Relaxed structures from a DFT study of the gas-phase ligand exchange NbI5 + BH3 → NbHI4 + BH2I

They can include metastable forms and fragments. Learned potentials proposed many of the starting structures.

An intermediate (1 B, 3 H, 5 I and 1 Nb atoms, singlet), relaxed in ωB97X-D3(BJ):
10
pbc="F F F"
Nb 0.06 -0.461 1.007
I -1.434 -1.138 -1.242
I -1.877 1.266 1.455
I 1.756 0.975 2.347
I 1.996 -1.788 -0.188
I -0.827 -2.388 2.471
B -0.094 0.687 -1.508
H 0.495 0.829 -0.385
H -0.816 1.628 -1.649
H 0.74 0.389 -2.308

The reactants' complex (1 B, 3 H, 5 I and 1 Nb atoms, singlet), relaxed in ωB97X-D3(BJ):
10
pbc="F F F"
Nb -1.401 0.205 0.88
I -1.766 0.037 -1.644
I -3.687 1.395 1.349
I 0.052 2.213 1.508
I 0.799 -1.367 0.631
I -2.089 -1.614 2.648
B 1.961 -0.275 -1.239
H 1.305 -0.746 -2.133
H 1.768 0.879 -0.956
H 3.059 -0.727 -1.044
